Relaxed structures from a DFT study of interstitial Li at the coherent twin boundary on (111) in C (Fd-3m)

They can include metastable forms and reference structures, such as a clean host or a free molecule. Learned potentials proposed many of the starting structures, and made any amorphous part.

A guest at one site (C432Li, charge +1), relaxed in r2SCAN:
433
Lattice="7.5515 -4.3599 0 0 8.7197 0 0 0 37.0507" pbc="T T T"
C 3.776 -2.18 1.503
C 6.293 -2.18 1.503
C 0 0 1.503
C 2.517 0 1.503
C 5.035 0 1.503
C 1.259 2.18 1.503
C 3.776 2.18 1.503
C 6.293 2.18 1.503
C 0 4.36 1.503
C 2.517 4.36 1.503
C 5.035 4.36 1.503
C 1.259 6.54 1.503
C 5.035 -2.907 2.015
C 1.259 -0.727 2.016
C 3.776 -0.727 2.015
C 6.293 -0.727 2.015
C 0 1.453 2.016
C 2.517 1.453 2.016
C 5.034 1.453 2.015
C 1.259 3.633 2.015
C 3.776 3.633 2.015
C 6.293 3.633 2.015
C 0 5.813 2.015
C 2.517 5.813 2.015
C 5.034 -2.906 3.556
C 1.259 -0.727 3.556
C 3.776 -0.727 3.556
C 6.293 -0.727 3.556
C 0 1.453 3.556
C 2.517 1.453 3.556
C 5.035 1.453 3.556
C 1.259 3.633 3.556
C 3.776 3.633 3.556
C 6.293 3.633 3.556
C 0 5.813 3.556
C 2.517 5.813 3.556
C 6.293 -3.633 4.069
C 2.517 -1.453 4.069
C 5.034 -1.453 4.068
C 1.259 0.727 4.07
C 3.776 0.727 4.069
C 6.293 0.727 4.068
C 0 2.907 4.069
C 2.517 2.907 4.069
C 5.035 2.907 4.068
C 1.259 5.086 4.068
C 3.776 5.087 4.068
C 0 7.266 4.069
C 6.292 -3.633 5.61
C 2.518 -1.454 5.61
C 5.034 -1.453 5.608
C 1.259 0.727 5.611
C 3.777 0.727 5.61
C 6.293 0.727 5.608
C 0 2.907 5.61
C 2.518 2.907 5.61
C 5.035 2.907 5.608
C 1.259 5.086 5.608
C 3.776 5.087 5.608
C 0 7.266 5.61
C 3.776 -2.181 6.122
C 6.291 -2.179 6.121
C 2.518 -0.001 6.123
C 5.035 0 6.122
C 1.259 2.181 6.123
C 3.778 2.181 6.121
C 6.293 2.179 6.122
C 0 4.361 6.122
C 2.518 4.361 6.122
C 5.034 4.36 6.122
C 7.551 4.359 6.123
C 1.259 6.538 6.121
C 6.289 -2.178 7.66
C 2.521 -0.002 7.663
C 5.037 0 7.662
C 7.55 0.002 7.662
C 1.259 2.184 7.663
C 3.78 2.182 7.66
C 6.292 2.178 7.662
C 2.519 4.362 7.662
C 5.032 4.36 7.662
C 7.548 4.358 7.663
C 1.259 6.535 7.66
C 3.777 6.538 7.662
C 7.545 -2.903 8.172
C 3.784 -0.731 8.176
C 6.294 -0.725 8.182
C 2.524 1.457 8.172
C 5.035 1.452 8.182
C 7.55 1.453 8.182
C 1.259 3.642 8.176
C 3.775 3.635 8.182
C 6.286 3.629 8.176
C 2.519 5.813 8.182
C 5.034 5.812 8.182
C 1.259 7.986 8.172
C 7.516 -2.886 9.723
C 3.805 -0.743 9.742
C 2.554 1.474 9.723
C 6.264 3.616 9.742
C 1.259 3.667 9.742
C 1.259 7.951 9.723
C 6.294 -0.722 9.751
C 5.038 1.45 9.751
C 7.547 1.452 9.751
C 3.775 3.638 9.751
C 2.522 5.812 9.751
C 5.031 5.81 9.751
C 2.586 -0.04 10.247
C 1.259 2.26 10.247
C 7.483 4.32 10.247
C 6.282 -2.173 10.271
C 5.044 0 10.273
C 7.547 0.009 10.273
C 3.787 2.186 10.271
C 6.288 2.172 10.273
C 2.522 4.368 10.273
C 5.025 4.359 10.273
C 1.259 6.527 10.271
C 3.781 6.532 10.273
Li 1.259 0.727 10.79
C 6.294 -2.18 11.819
C 2.555 -0.021 11.849
C 5.042 -0.002 11.819
C 7.55 0.007 11.819
C 1.259 2.223 11.849
C 3.775 2.18 11.819
C 6.288 2.175 11.819
C 7.514 4.338 11.849
C 2.519 4.367 11.819
C 5.027 4.358 11.819
C 1.259 6.54 11.819
C 3.782 6.535 11.819
C 5.037 -1.455 12.336
C 7.545 -1.442 12.343
C 3.789 0.726 12.343
C 6.293 0.727 12.337
C 2.524 2.918 12.343
C 5.032 2.905 12.336
C 7.545 2.895 12.343
C 1.259 5.089 12.336
C 3.776 5.087 12.337
C 6.28 5.086 12.343
C 2.524 7.255 12.343
C 1.259 0.727 12.418
C 5.036 -1.454 13.881
C 7.549 -1.449 13.886
C 1.259 0.727 13.915
C 3.78 0.727 13.886
C 6.293 0.727 13.881
C 2.52 2.91 13.886
C 5.034 2.906 13.881
C 7.55 2.903 13.886
C 1.259 5.088 13.881
C 3.776 5.087 13.881
C 6.289 5.087 13.886
C 2.519 7.263 13.886
C 5.033 -2.906 14.397
C 7.546 -2.903 14.405
C 3.778 -0.728 14.397
C 6.292 -0.725 14.397
C 2.523 1.457 14.405
C 5.036 1.454 14.397
C 1.259 3.635 14.397
C 3.777 3.634 14.397
C 6.291 3.632 14.397
C 0 5.811 14.397
C 2.518 5.811 14.397
C 1.259 7.986 14.405
C 5.034 -2.906 15.939
C 7.549 -2.905 15.943
C 3.777 -0.727 15.939
C 6.292 -0.726 15.939
C 2.52 1.455 15.943
C 5.035 1.454 15.939
C 1.259 3.634 15.939
C 3.777 3.634 15.939
C 6.292 3.633 15.939
C 0 5.812 15.939
C 2.518 5.812 15.939
C 1.259 7.99 15.943
C 3.776 -2.18 16.452
C 6.292 -2.179 16.453
C 2.518 -0.001 16.453
C 5.035 0 16.452
C 1.259 2.181 16.453
C 3.778 2.181 16.453
C 6.293 2.18 16.452
C 0 4.36 16.452
C 2.518 4.36 16.452
C 5.034 4.36 16.452
C 1.259 6.538 16.453
C -0.001 8.719 16.453
C 3.776 -2.18 17.993
C 6.292 -2.179 17.993
C 0 0 17.993
C 2.518 0 17.993
C 5.035 0 17.993
C 1.259 2.18 17.993
C 3.777 2.18 17.993
C 6.293 2.18 17.993
C 0 4.36 17.993
C 2.517 4.36 17.993
C 5.035 4.36 17.993
C 1.259 6.539 17.993
C 6.293 -3.633 18.506
C 2.517 -1.454 18.506
C 5.034 -1.453 18.506
C 1.259 0.727 18.506
C 3.776 0.727 18.506
C 6.293 0.727 18.506
C 0 2.907 18.506
C 2.518 2.907 18.506
C 5.035 2.907 18.506
C 1.259 5.086 18.506
C 3.776 5.087 18.506
C 0 7.266 18.506
C 6.293 -3.633 20.046
C 2.517 -1.453 20.046
C 5.034 -1.453 20.046
C 1.259 0.727 20.046
C 3.776 0.727 20.046
C 6.293 0.727 20.046
C 0 2.907 20.046
C 2.517 2.907 20.046
C 5.035 2.907 20.046
C 1.259 5.086 20.046
C 3.776 5.087 20.046
C 0 7.266 20.046
C 5.034 -2.906 20.559
C 1.259 -0.727 20.559
C 3.776 -0.727 20.559
C 6.293 -0.727 20.559
C 0 1.453 20.559
C 2.517 1.453 20.559
C 5.035 1.453 20.559
C 1.259 3.633 20.559
C 3.776 3.633 20.559
C 6.293 3.633 20.559
C 0 5.813 20.559
C 2.517 5.813 20.559
C 5.035 -2.907 22.099
C 1.259 -0.727 22.099
C 3.776 -0.727 22.099
C 6.293 -0.727 22.099
C 0 1.453 22.099
C 2.517 1.453 22.099
C 5.035 1.453 22.099
C 1.259 3.633 22.099
C 3.776 3.633 22.099
C 6.293 3.633 22.099
C 0 5.813 22.099
C 2.517 5.813 22.099
C 3.776 -2.18 22.612
C 6.293 -2.18 22.612
C 0 0 22.612
C 2.517 0 22.612
C 5.035 0 22.612
C 1.259 2.18 22.612
C 3.776 2.18 22.612
C 6.293 2.18 22.612
C 0 4.36 22.612
C 2.517 4.36 22.612
C 5.035 4.36 22.612
C 1.259 6.54 22.612
C 3.776 -2.18 24.152
C 6.293 -2.18 24.152
C 0 0 24.152
C 2.517 0 24.152
C 5.035 0 24.152
C 1.259 2.18 24.152
C 3.776 2.18 24.152
C 6.293 2.18 24.152
C 0 4.36 24.152
C 2.517 4.36 24.152
C 5.035 4.36 24.152
C 1.259 6.54 24.152
C 6.293 -3.633 24.666
C 2.517 -1.453 24.666
C 5.035 -1.453 24.666
C 1.259 0.727 24.666
C 3.776 0.727 24.666
C 6.293 0.727 24.666
C 0 2.907 24.666
C 2.517 2.907 24.666
C 5.035 2.907 24.666
C 1.259 5.087 24.666
C 3.776 5.087 24.666
C 0 7.266 24.666
C 6.293 -3.633 26.204
C 2.517 -1.453 26.204
C 5.035 -1.453 26.204
C 1.259 0.727 26.204
C 3.776 0.727 26.204
C 6.293 0.727 26.204
C 0 2.907 26.204
C 2.517 2.907 26.204
C 5.035 2.907 26.204
C 1.259 5.087 26.204
C 3.776 5.087 26.204
C 0 7.266 26.204
C 5.035 -2.907 26.721
C 1.259 -0.727 26.721
C 3.776 -0.727 26.721
C 6.293 -0.727 26.721
C 0 1.453 26.721
C 2.517 1.453 26.721
C 5.035 1.453 26.721
C 1.259 3.633 26.721
C 3.776 3.633 26.721
C 6.293 3.633 26.721
C 0 5.813 26.721
C 2.517 5.813 26.721
C 5.035 -2.907 28.285
C 1.259 -0.727 28.285
C 3.776 -0.727 28.285
C 6.293 -0.727 28.285
C 0 1.453 28.285
C 2.517 1.453 28.285
C 5.035 1.453 28.285
C 1.259 3.633 28.285
C 3.776 3.633 28.285
C 6.293 3.633 28.285
C 0 5.813 28.285
C 2.517 5.813 28.285
C 6.293 -3.633 28.802
C 2.517 -1.453 28.802
C 5.035 -1.453 28.802
C 1.259 0.727 28.802
C 3.776 0.727 28.802
C 6.293 0.727 28.802
C 0 2.907 28.802
C 2.517 2.907 28.802
C 5.035 2.907 28.802
C 1.259 5.087 28.802
C 3.776 5.087 28.802
C 0 7.266 28.802
C 6.293 -3.633 30.34
C 2.517 -1.453 30.34
C 5.035 -1.453 30.34
C 1.259 0.727 30.34
C 3.776 0.727 30.34
C 6.293 0.727 30.34
C 0 2.907 30.34
C 2.517 2.907 30.34
C 5.035 2.907 30.34
C 1.259 5.087 30.34
C 3.776 5.087 30.34
C 0 7.266 30.34
C 3.776 -2.18 30.854
C 6.293 -2.18 30.854
C 0 0 30.854
C 2.517 0 30.854
C 5.035 0 30.854
C 1.259 2.18 30.854
C 3.776 2.18 30.854
C 6.293 2.18 30.854
C 0 4.36 30.854
C 2.517 4.36 30.854
C 5.035 4.36 30.854
C 1.259 6.54 30.854
C 3.776 -2.18 32.394
C 6.293 -2.18 32.394
C 0 0 32.394
C 2.517 0 32.394
C 5.035 0 32.394
C 1.259 2.18 32.394
C 3.776 2.18 32.394
C 6.293 2.18 32.394
C 0 4.36 32.394
C 2.517 4.36 32.394
C 5.035 4.36 32.394
C 1.259 6.54 32.394
C 5.035 -2.907 32.907
C 1.259 -0.727 32.907
C 3.776 -0.727 32.907
C 6.293 -0.727 32.907
C 0 1.453 32.907
C 2.517 1.453 32.907
C 5.035 1.453 32.907
C 1.259 3.633 32.907
C 3.776 3.633 32.907
C 6.293 3.633 32.907
C 0 5.813 32.907
C 2.517 5.813 32.907
C 5.035 -2.907 34.447
C 1.259 -0.727 34.447
C 3.776 -0.727 34.447
C 6.293 -0.727 34.447
C 0 1.453 34.447
C 2.517 1.453 34.447
C 5.035 1.453 34.447
C 1.259 3.633 34.447
C 3.776 3.633 34.447
C 6.293 3.633 34.447
C 0 5.813 34.447
C 2.517 5.813 34.447
C 6.293 -3.633 34.96
C 2.517 -1.453 34.96
C 5.035 -1.453 34.96
C 1.259 0.727 34.96
C 3.776 0.727 34.96
C 6.293 0.727 34.96
C 0 2.907 34.96
C 2.517 2.907 34.96
C 5.035 2.907 34.96
C 1.259 5.087 34.96
C 3.776 5.087 34.96
C 0 7.266 34.96
C 6.293 -3.633 36.5
C 2.517 -1.453 36.5
C 5.035 -1.453 36.5
C 1.259 0.727 36.5
C 3.776 0.727 36.5
C 6.293 0.727 36.5
C 0 2.907 36.5
C 2.517 2.907 36.5
C 5.035 2.907 36.5
C 1.259 5.087 36.5
C 3.776 5.087 36.5
C 0 7.266 36.5
C 3.776 -2.18 37.013
C 6.293 -2.18 37.013
C 0 0 37.013
C 2.517 0 37.013
C 5.035 0 37.013
C 1.259 2.18 37.013
C 3.776 2.18 37.013
C 6.293 2.18 37.013
C 0 4.36 37.013
C 2.517 4.36 37.013
C 5.035 4.36 37.013
C 1.259 6.54 37.013

A guest at one site (C432Li, charge +1), relaxed in r2SCAN:
433
Lattice="7.5515 -4.3599 0 0 8.7197 0 0 0 37.0507" pbc="T T T"
C 3.778 -2.181 1.504
C 6.295 -2.181 1.504
C 0.002 -0.001 1.504
C 2.519 -0.001 1.504
C 5.036 -0.001 1.504
C 1.26 2.179 1.504
C 3.778 2.179 1.504
C 6.295 2.179 1.504
C 0.002 4.359 1.504
C 2.519 4.359 1.504
C 5.036 4.359 1.504
C 1.26 6.539 1.504
C 5.036 -2.907 2.017
C 1.26 -0.728 2.017
C 3.777 -0.727 2.017
C 6.295 -0.727 2.017
C 0.002 1.452 2.017
C 2.519 1.452 2.017
C 5.036 1.452 2.017
C 1.261 3.632 2.017
C 3.778 3.632 2.017
C 6.295 3.632 2.017
C 0.002 5.812 2.017
C 2.519 5.812 2.017
C 5.036 -2.907 3.557
C 1.261 -0.728 3.557
C 3.777 -0.727 3.557
C 6.295 -0.727 3.557
C 0.002 1.452 3.557
C 2.519 1.453 3.557
C 5.036 1.452 3.558
C 1.261 3.632 3.557
C 3.778 3.632 3.557
C 6.295 3.632 3.557
C 0.002 5.812 3.557
C 2.519 5.812 3.558
C 6.295 -3.634 4.07
C 2.519 -1.454 4.071
C 5.036 -1.454 4.07
C 1.261 0.726 4.07
C 3.778 0.726 4.071
C 6.295 0.726 4.071
C 0.002 2.906 4.07
C 2.52 2.906 4.07
C 5.036 2.906 4.071
C 1.261 5.085 4.071
C 3.778 5.086 4.071
C 0.002 7.265 4.07
C 6.294 -3.635 5.61
C 2.519 -1.455 5.611
C 5.035 -1.453 5.61
C 1.261 0.725 5.61
C 3.778 0.726 5.611
C 6.295 0.726 5.611
C 0.002 2.907 5.61
C 2.521 2.907 5.61
C 5.037 2.905 5.611
C 1.261 5.085 5.611
C 3.778 5.086 5.611
C 0.002 7.264 5.61
C 3.777 -2.18 6.125
C 6.293 -2.18 6.12
C 2.52 -0.001 6.124
C 5.036 0 6.125
C 1.263 2.18 6.12
C 3.779 2.179 6.125
C 6.295 2.178 6.125
C 0.002 4.36 6.124
C 2.52 4.359 6.125
C 5.036 4.359 6.124
C 1.261 6.538 6.125
C 0.002 8.716 6.12
C 3.776 -2.18 7.665
C 6.29 -2.178 7.656
C 2.521 -0.002 7.665
C 5.035 0 7.665
C 1.266 2.182 7.656
C 3.78 2.18 7.665
C 6.295 2.177 7.665
C 0.002 4.361 7.665
C 2.521 4.36 7.665
C 5.035 4.358 7.665
C 1.261 6.537 7.665
C 0.002 8.712 7.656
C 3.778 -0.728 8.185
C 6.294 -0.724 8.179
C 0.002 1.452 8.152
C 2.523 1.452 8.179
C 5.036 1.452 8.185
C 1.262 3.636 8.179
C 3.778 3.632 8.185
C 6.292 3.629 8.179
C 0.002 5.812 8.185
C 2.519 5.812 8.185
C 5.032 5.812 8.179
C 1.263 7.989 8.179
C 6.288 -0.717 9.747
C 0.002 1.452 9.668
C 2.532 1.453 9.747
C 1.268 3.643 9.747
C 6.289 3.62 9.747
C 5.023 5.813 9.747
C 1.266 7.98 9.747
C 3.775 -0.726 9.753
C 5.036 1.452 9.754
C 3.78 3.634 9.753
C 0.002 5.809 9.753
C 2.519 5.812 9.754
C 6.257 -2.159 10.244
C 1.299 2.201 10.244
C 0.002 8.674 10.244
C 2.519 -0.001 10.274
C 5.031 0.004 10.274
C 3.785 2.181 10.274
C 6.294 2.171 10.274
C 0.002 4.358 10.274
C 2.525 4.364 10.274
C 5.037 4.359 10.274
C 1.262 6.531 10.274
C 3.771 6.541 10.274
Li 0.002 1.452 11.298
C 6.227 -2.142 11.847
C 2.531 -0.007 11.821
C 5.031 0.007 11.82
C 1.328 2.218 11.847
C 3.787 2.179 11.82
C 6.291 2.171 11.82
C 0.002 4.372 11.821
C 2.524 4.367 11.82
C 5.025 4.352 11.821
C 1.265 6.53 11.82
C 3.769 6.539 11.82
C 0.002 8.641 11.847
C 5.008 -1.438 12.348
C 3.781 0.729 12.338
C 6.291 0.727 12.338
C 2.548 2.922 12.348
C 5.038 2.901 12.338
C 1.265 5.087 12.338
C 3.775 5.089 12.338
C 0.002 7.232 12.348
C 2.518 7.261 12.338
C 1.297 0.705 12.365
C 0.002 2.947 12.365
C 6.259 5.065 12.365
C 5.03 -1.45 13.89
C 1.267 0.722 13.894
C 3.779 0.726 13.883
C 6.294 0.726 13.883
C 0.002 2.913 13.894
C 2.526 2.909 13.89
C 5.036 2.904 13.883
C 1.262 5.086 13.883
C 3.776 5.086 13.883
C 6.289 5.082 13.894
C 0.002 7.258 13.89
C 2.519 7.264 13.883
C 3.775 -0.726 14.401
C 6.291 -0.724 14.402
C 0.002 1.452 14.396
C 2.524 1.454 14.402
C 5.036 1.452 14.398
C 1.264 3.636 14.402
C 3.781 3.634 14.401
C 6.294 3.627 14.402
C 0.002 5.809 14.401
C 2.519 5.812 14.398
C 5.031 5.814 14.402
C 1.262 7.987 14.402
C 5.035 -2.907 15.942
C 3.776 -0.727 15.941
C 6.294 -0.727 15.942
C 0.002 1.452 15.939
C 2.521 1.453 15.942
C 5.036 1.452 15.94
C 1.262 3.633 15.942
C 3.779 3.633 15.941
C 6.295 3.631 15.942
C 0.002 5.81 15.941
C 2.519 5.812 15.94
C 1.261 7.99 15.942
C 3.777 -2.18 16.454
C 6.294 -2.181 16.453
C 0.002 -0.002 16.453
C 2.519 -0.001 16.454
C 5.035 0 16.454
C 1.261 2.179 16.453
C 3.779 2.179 16.454
C 6.295 2.178 16.454
C 0.002 4.359 16.454
C 2.52 4.359 16.454
C 5.037 4.359 16.454
C 1.261 6.538 16.454
C 3.777 -2.181 17.995
C 6.295 -2.181 17.994
C 0.002 -0.001 17.994
C 2.519 -0.001 17.995
C 5.036 -0.001 17.995
C 1.261 2.179 17.994
C 3.778 2.179 17.995
C 6.295 2.179 17.995
C 0.002 4.359 17.995
C 2.519 4.359 17.995
C 5.037 4.359 17.995
C 1.261 6.538 17.995
C 6.295 -3.634 18.507
C 2.519 -1.454 18.508
C 5.036 -1.454 18.507
C 1.26 0.726 18.507
C 3.778 0.726 18.508
C 6.295 0.726 18.508
C 0.002 2.906 18.507
C 2.519 2.906 18.507
C 5.036 2.906 18.508
C 1.261 5.085 18.508
C 3.778 5.086 18.508
C 0.002 7.265 18.507
C 6.295 -3.634 20.048
C 2.519 -1.454 20.048
C 5.036 -1.454 20.048
C 1.26 0.726 20.048
C 3.778 0.726 20.048
C 6.295 0.726 20.048
C 0.002 2.906 20.048
C 2.519 2.906 20.048
C 5.036 2.906 20.048
C 1.261 5.086 20.048
C 3.778 5.086 20.048
C 0.002 7.266 20.048
C 5.036 -2.907 20.561
C 1.26 -0.728 20.561
C 3.778 -0.728 20.561
C 6.295 -0.728 20.561
C 0.002 1.452 20.561
C 2.519 1.452 20.561
C 5.036 1.452 20.561
C 1.26 3.632 20.561
C 3.778 3.632 20.561
C 6.295 3.632 20.561
C 0.002 5.812 20.561
C 2.519 5.812 20.561
C 5.036 -2.907 22.101
C 1.26 -0.727 22.101
C 3.778 -0.728 22.101
C 6.295 -0.728 22.101
C 0.002 1.452 22.101
C 2.519 1.452 22.101
C 5.036 1.452 22.101
C 1.26 3.632 22.101
C 3.778 3.632 22.101
C 6.295 3.632 22.101
C 0.002 5.812 22.101
C 2.519 5.812 22.101
C 3.778 -2.181 22.614
C 6.295 -2.181 22.614
C 0.002 -0.001 22.614
C 2.519 -0.001 22.614
C 5.036 -0.001 22.614
C 1.26 2.179 22.614
C 3.778 2.179 22.614
C 6.295 2.179 22.614
C 0.002 4.359 22.614
C 2.519 4.359 22.614
C 5.036 4.359 22.614
C 1.26 6.539 22.614
C 3.778 -2.181 24.154
C 6.295 -2.181 24.154
C 0.002 -0.001 24.154
C 2.519 -0.001 24.154
C 5.036 -0.001 24.154
C 1.26 2.179 24.154
C 3.778 2.179 24.154
C 6.295 2.179 24.154
C 0.002 4.359 24.154
C 2.519 4.359 24.154
C 5.036 4.359 24.154
C 1.26 6.539 24.154
C 6.295 -3.634 24.667
C 2.519 -1.454 24.667
C 5.036 -1.454 24.667
C 1.26 0.726 24.667
C 3.778 0.726 24.667
C 6.295 0.726 24.667
C 0.002 2.906 24.667
C 2.519 2.906 24.667
C 5.036 2.906 24.667
C 1.26 5.086 24.667
C 3.778 5.086 24.667
C 0.002 7.266 24.667
C 6.295 -3.634 26.206
C 2.519 -1.454 26.206
C 5.036 -1.454 26.206
C 1.26 0.726 26.206
C 3.778 0.726 26.206
C 6.295 0.726 26.206
C 0.002 2.906 26.206
C 2.519 2.906 26.206
C 5.036 2.906 26.206
C 1.26 5.086 26.206
C 3.778 5.086 26.206
C 0.002 7.266 26.206
C 5.036 -2.907 26.722
C 1.26 -0.727 26.722
C 3.778 -0.727 26.722
C 6.295 -0.727 26.722
C 0.002 1.452 26.722
C 2.519 1.452 26.722
C 5.036 1.452 26.722
C 1.26 3.632 26.722
C 3.778 3.632 26.722
C 6.295 3.632 26.722
C 0.002 5.812 26.722
C 2.519 5.812 26.722
C 5.036 -2.907 28.287
C 1.26 -0.727 28.287
C 3.777 -0.727 28.287
C 6.295 -0.727 28.287
C 0.002 1.452 28.287
C 2.519 1.452 28.287
C 5.036 1.452 28.287
C 1.26 3.632 28.287
C 3.777 3.632 28.287
C 6.295 3.632 28.287
C 0.002 5.812 28.287
C 2.519 5.812 28.287
C 6.295 -3.634 28.803
C 2.519 -1.454 28.803
C 5.036 -1.454 28.803
C 1.26 0.726 28.803
C 3.777 0.726 28.803
C 6.295 0.726 28.803
C 0.002 2.906 28.803
C 2.519 2.906 28.803
C 5.036 2.906 28.803
C 1.26 5.086 28.803
C 3.777 5.086 28.803
C 0.002 7.266 28.803
C 6.295 -3.634 30.342
C 2.519 -1.454 30.342
C 5.036 -1.454 30.342
C 1.26 0.726 30.342
C 3.777 0.726 30.342
C 6.295 0.726 30.342
C 0.002 2.906 30.342
C 2.519 2.906 30.342
C 5.036 2.906 30.342
C 1.26 5.086 30.342
C 3.777 5.086 30.342
C 0.002 7.266 30.342
C 3.777 -2.181 30.855
C 6.295 -2.181 30.855
C 0.002 -0.001 30.855
C 2.519 -0.001 30.855
C 5.036 -0.001 30.855
C 1.26 2.179 30.855
C 3.777 2.179 30.855
C 6.295 2.179 30.855
C 0.002 4.359 30.855
C 2.519 4.359 30.855
C 5.036 4.359 30.855
C 1.26 6.539 30.855
C 3.777 -2.181 32.395
C 6.295 -2.181 32.395
C 0.002 -0.001 32.395
C 2.519 -0.001 32.395
C 5.036 -0.001 32.395
C 1.26 2.179 32.395
C 3.777 2.179 32.395
C 6.295 2.179 32.395
C 0.002 4.359 32.395
C 2.519 4.359 32.395
C 5.036 4.359 32.395
C 1.26 6.539 32.395
C 5.036 -2.907 32.908
C 1.26 -0.727 32.908
C 3.777 -0.727 32.908
C 6.295 -0.727 32.908
C 0.002 1.452 32.908
C 2.519 1.452 32.908
C 5.036 1.452 32.908
C 1.26 3.632 32.908
C 3.777 3.632 32.908
C 6.295 3.632 32.908
C 0.002 5.812 32.908
C 2.519 5.812 32.908
C 5.036 -2.907 34.448
C 1.26 -0.727 34.448
C 3.778 -0.727 34.448
C 6.295 -0.727 34.448
C 0.002 1.452 34.448
C 2.519 1.452 34.448
C 5.036 1.452 34.448
C 1.26 3.632 34.448
C 3.778 3.632 34.448
C 6.295 3.632 34.448
C 0.002 5.812 34.448
C 2.519 5.812 34.448
C 6.295 -3.634 34.961
C 2.519 -1.454 34.961
C 5.036 -1.454 34.961
C 1.26 0.726 34.961
C 3.778 0.726 34.961
C 6.295 0.726 34.961
C 0.002 2.906 34.961
C 2.519 2.906 34.961
C 5.036 2.906 34.961
C 1.26 5.086 34.961
C 3.778 5.086 34.961
C 0.002 7.266 34.961
C 6.295 -3.634 36.502
C 2.519 -1.454 36.502
C 5.036 -1.454 36.502
C 1.26 0.726 36.502
C 3.778 0.726 36.502
C 6.295 0.726 36.502
C 0.002 2.906 36.502
C 2.519 2.906 36.502
C 5.036 2.906 36.502
C 1.26 5.086 36.502
C 3.778 5.086 36.502
C 0.002 7.266 36.502
C 3.778 -2.181 37.014
C 6.295 -2.181 37.015
C 0.002 -0.001 37.015
C 2.519 -0.001 37.014
C 5.036 -0.001 37.014
C 1.26 2.179 37.015
C 3.778 2.179 37.014
C 6.295 2.179 37.014
C 0.002 4.359 37.014
C 2.519 4.359 37.014
C 5.036 4.359 37.014
C 1.26 6.539 37.014
